Relaxed crystal structures

Ba2Cu2S (R-3m), relaxed in r2SCAN:
{"group": "R-3m", "cell": {"a": 4.415, "c": 24.946}, "sites": [["Ba", "6c", 0, 0, 0.0903], ["Cu", "6c", 0, 0, 0.3321], ["S", "3b", 0, 0, 0.5]]}

Ba4Cu2S3 (P-3m1), relaxed in r2SCAN:
{"group": "P-3m1", "cell": {"a": 4.473, "c": 15.78}, "sites": [["Cu", "2d", "1/3", "2/3", -0.0031], ["Ba", "2c", 0, 0, 0.1418], ["S", "2d", "1/3", "2/3", 0.2615], ["Ba", "2d", "2/3", "1/3", 0.3809], ["S", "1b", 0, 0, 0.5]]}

Ba4Cu2S3 (P-3m1), relaxed in PBEsol:
{"group": "P-3m1", "cell": {"a": 4.408, "c": 15.515}, "sites": [["Cu", "2d", "1/3", "2/3", -0.0021], ["Ba", "2c", 0, 0, 0.1411], ["S", "2d", "1/3", "2/3", 0.2608], ["Ba", "2d", "2/3", "1/3", 0.3805], ["S", "1b", 0, 0, 0.5]]}

La4Cu2S3 (P-3m1), relaxed in r2SCAN:
{"group": "P-3m1", "cell": {"a": 4.17, "c": 14.442}, "sites": [["Cu", "2d", "1/3", "2/3", -0.0006], ["La", "2c", 0, 0, 0.1436], ["S", "2d", "1/3", "2/3", 0.2653], ["La", "2d", "2/3", "1/3", 0.3805], ["S", "1b", 0, 0, 0.5]]}

Sr4Cu2S3 (P-3m1), relaxed in r2SCAN:
{"group": "P-3m1", "cell": {"a": 4.236, "c": 14.968}, "sites": [["Cu", "2d", "1/3", "2/3", -0.0026], ["Sr", "2c", 0, 0, 0.1465], ["S", "2d", "1/3", "2/3", 0.2653], ["Sr", "2d", "2/3", "1/3", 0.3828], ["S", "1b", 0, 0, 0.5]]}

La9Cu2S8 (R-3m), relaxed in r2SCAN:
{"group": "R-3m", "cell": {"a": 4.164, "c": 94.473}, "sites": [["Cu", "6c", 0, 0, 0.3334], ["La", "6c", 0, 0, 0.0219], ["S", "6c", 0, 0, 0.7074], ["La", "6c", 0, 0, 0.3918], ["S", "6c", 0, 0, 0.0766], ["La", "6c", 0, 0, 0.7614], ["S", "6c", 0, 0, 0.446], ["La", "6c", 0, 0, 0.1306], ["S", "6c", 0, 0, 0.8153], ["La", "3b", 0, 0, 0.5]]}

Ba8CuS (P-3m1), relaxed in r2SCAN:
{"group": "P-3m1", "cell": {"a": 4.525, "c": 61.15}, "sites": [["Cu", "2d", "1/3", "2/3", -0.0007], ["Ba", "2c", 0, 0, 0.0355], ["S", "2d", "1/3", "2/3", 0.0685], ["Ba", "2d", "2/3", "1/3", 0.0964], ["Ba", "2d", "1/3", "2/3", 0.1618], ["Ba", "2c", 0, 0, 0.2239], ["Ba", "2d", "2/3", "1/3", 0.2838], ["Ba", "2d", "1/3", "2/3", 0.3459], ["Ba", "2c", 0, 0, 0.4081], ["Ba", "2d", "2/3", "1/3", 0.4695]]}

Ca5Cu2S4 (R-3m), relaxed in r2SCAN:
{"group": "R-3m", "cell": {"a": 4.034, "c": 52.16}, "sites": [["Cu", "6c", 0, 0, 0.3325], ["Ca", "6c", 0, 0, 0.0402], ["S", "6c", 0, 0, 0.4055], ["Ca", "6c", 0, 0, 0.7704], ["S", "6c", 0, 0, 0.1352], ["Ca", "3b", 0, 0, 0.5]]}
